Relaxed structures from a DFT study of these cases:
- cleavage on the (111) plane of CeO2 (Fm-3m); fluorite-type structure
- the (111) surface of CeO2 (Fm-3m); fluorite-type structure, cut between atomic planes 1.57 Å apart, with O outermost on both sides

They can include metastable forms, forms that only their symmetry keeps from distorting, and reference structures, such as a clean host or a free molecule. Many lattices were held, and may come from another functional. Learned potentials proposed many of the starting structures, and made any amorphous part.

The crystal (CeO2), relaxed in r2SCAN with the lattice free:
{"group": "Fm-3m", "cell": {"a": 5.44}, "sites": [["Ce", "4a", 0, 0, 0], ["O", "8c", 0.25, 0.25, 0.25]]}

A slab (5 Ce and 10 O atoms), relaxed in r2SCAN with the first 3 atoms held:
15
Lattice="3.8466 0 0 1.9233 3.3312 0 0 0 26.6" pbc="T T F"
O 3.847 2.221 12.531
Ce 0.001 0 13.317
O 1.924 1.111 14.102
O 3.847 0.01 6.305
Ce 1.924 1.119 7.063
O 3.847 2.23 7.853
O 1.924 1.118 9.378
Ce 3.847 2.227 10.176
O 3.847 0.005 10.962
O 1.924 3.326 15.671
Ce 1.924 1.105 16.457
O 3.847 2.214 17.255
O 1.924 1.102 18.78
Ce 3.847 2.213 19.571
O 1.924 3.322 20.328

The crystal (CeO2), relaxed in PBEsol with the lattice free:
{"group": "Fm-3m", "cell": {"a": 5.401}, "sites": [["Ce", "4a", 0, 0, 0], ["O", "8c", 0.25, 0.25, 0.25]]}
